Relaxed surfaces of Zn5Cu4Ga2Ni2 (R-3m)

Miller indices refer to the conventional cell with roughly a = 4.1 Å, c = 35.0 Å. A slab's termination, or an adsorbate's site, needn't be the most stable one. Unless it was free, the lattice is the bulk crystal's, which may come from another functional.

A (0001) slab (4 Cu, 2 Ga, 2 Ni and 5 Zn atoms), relaxed in r2SCAN:
13
Lattice="4.0894 0 0 -2.0447 3.5415 0 0 0 24.2276" pbc="T T F"
Ga 0 0 7.131
Ni 2.045 1.181 7.927
Zn 0 2.361 8.583
Cu 0 0 9.62
Zn 2.045 1.181 10.396
Cu 0 2.361 11.242
Zn 0 0 12.114
Cu 2.045 1.181 12.985
Zn 0 2.361 13.832
Cu 0 0 14.608
Zn 2.045 1.181 15.644
Ni 0 2.361 16.301
Ga 0 0 17.097

A (0001) slab with H added as an adsorbate (12 Cu, 6 Ga, 1 H, 6 Ni and 15 Zn atoms), relaxed in r2SCAN with the first 27 atoms held:
40
Lattice="0 7.083 0 -6.1341 3.5415 0 0 0 24.2276" pbc="T T F"
Ga 0 0 5.881
Ga -2.045 3.542 5.881
Ga -4.089 7.083 5.881
Ni -2.045 1.181 6.677
Ni -4.089 4.722 6.677
Ni 0 4.722 6.677
Zn -4.089 2.361 7.333
Zn 0 2.361 7.333
Zn -2.045 5.903 7.333
Cu 0 0 8.37
Cu -2.045 3.542 8.37
Cu -4.089 7.083 8.37
Zn -2.045 1.181 9.146
Zn -4.089 4.722 9.146
Zn 0 4.722 9.146
Cu -4.089 2.361 9.992
Cu 0 2.361 9.992
Cu -2.045 5.903 9.992
Zn 0 0 10.864
Zn -2.045 3.542 10.864
Zn -4.089 7.083 10.864
Cu -2.045 1.181 11.735
Cu -4.089 4.722 11.735
Cu 0 4.722 11.735
Zn -4.089 2.361 12.582
Zn 0 2.361 12.582
Zn -2.045 5.903 12.582
Cu -0.011 0.013 13.358
Cu -2.04 3.525 13.358
Cu -4.09 7.083 13.376
Zn -4.105 4.712 14.339
Zn -0.016 4.713 14.339
Zn -2.037 1.185 14.384
Ni -2.065 5.9 15.048
Ni -4.101 9.428 15.048
Ni -0.013 2.353 15.131
Ga -2.117 3.584 15.83
Ga 0 6.999 15.83
Ga -4.059 7.1 15.85
H -5.565 6.231 16.527

A (0001) slab with H added as an adsorbate (12 Cu, 6 Ga, 1 H, 6 Ni and 15 Zn atoms), relaxed in r2SCAN with the first 27 atoms held:
40
Lattice="0 7.083 0 -6.1341 3.5415 0 0 0 24.2276" pbc="T T F"
Ga 0 0 5.881
Ga -2.045 3.542 5.881
Ga -4.089 7.083 5.881
Ni -2.045 1.181 6.677
Ni -4.089 4.722 6.677
Ni 0 4.722 6.677
Zn -4.089 2.361 7.333
Zn 0 2.361 7.333
Zn -2.045 5.903 7.333
Cu 0 0 8.37
Cu -2.045 3.542 8.37
Cu -4.089 7.083 8.37
Zn -2.045 1.181 9.146
Zn -4.089 4.722 9.146
Zn 0 4.722 9.146
Cu -4.089 2.361 9.992
Cu 0 2.361 9.992
Cu -2.045 5.903 9.992
Zn 0 0 10.864
Zn -2.045 3.542 10.864
Zn -4.089 7.083 10.864
Cu -2.045 1.181 11.735
Cu -4.089 4.722 11.735
Cu 0 4.722 11.735
Zn -4.089 2.361 12.582
Zn 0 2.361 12.582
Zn -2.045 5.903 12.582
Cu -2.045 3.542 13.337
Cu -4.089 7.083 13.337
Cu 0 0 13.46
Zn -2.026 1.169 14.416
Zn -4.109 4.711 14.416
Zn 0 4.744 14.416
Ni -4.051 2.339 14.997
Ni 0 2.405 14.997
Ni -2.083 5.881 14.997
Ga -2.045 3.542 15.808
Ga -4.089 7.083 15.808
Ga 0 0 15.916
H 0 0 17.459

A (0001) slab with CO added as an adsorbate (1 C, 12 Cu, 6 Ga, 6 Ni, 1 O and 15 Zn atoms), relaxed in r2SCAN with the first 27 atoms held:
41
Lattice="0 7.083 0 -6.1341 3.5415 0 0 0 24.2276" pbc="T T F"
Ga 0 0 5.881
Ga -2.045 3.542 5.881
Ga -4.089 7.083 5.881
Ni -2.045 1.181 6.677
Ni -4.089 4.722 6.677
Ni 0 4.722 6.677
Zn -4.089 2.361 7.333
Zn 0 2.361 7.333
Zn -2.045 5.903 7.333
Cu 0 0 8.37
Cu -2.045 3.542 8.37
Cu -4.089 7.083 8.37
Zn -2.045 1.181 9.146
Zn -4.089 4.722 9.146
Zn 0 4.722 9.146
Cu -4.089 2.361 9.992
Cu 0 2.361 9.992
Cu -2.045 5.903 9.992
Zn 0 0 10.864
Zn -2.045 3.542 10.864
Zn -4.089 7.083 10.864
Cu -2.045 1.181 11.735
Cu -4.089 4.722 11.735
Cu 0 4.722 11.735
Zn -4.089 2.361 12.582
Zn 0 2.361 12.582
Zn -2.045 5.903 12.582
Cu -0.003 0.001 13.365
Cu -2.042 3.543 13.364
Cu -4.089 7.08 13.364
Zn -2.092 1.208 14.338
Zn -4.09 4.668 14.337
Zn -6.087 8.291 14.337
Ni 0 2.361 15.041
Ni -2.045 5.902 15.041
Ni -4.09 2.361 15.311
Ga -0.168 0.097 15.831
Ga -1.877 3.638 15.831
Ga -4.09 6.889 15.83
C -4.09 2.362 17.053
O -4.09 2.363 18.205
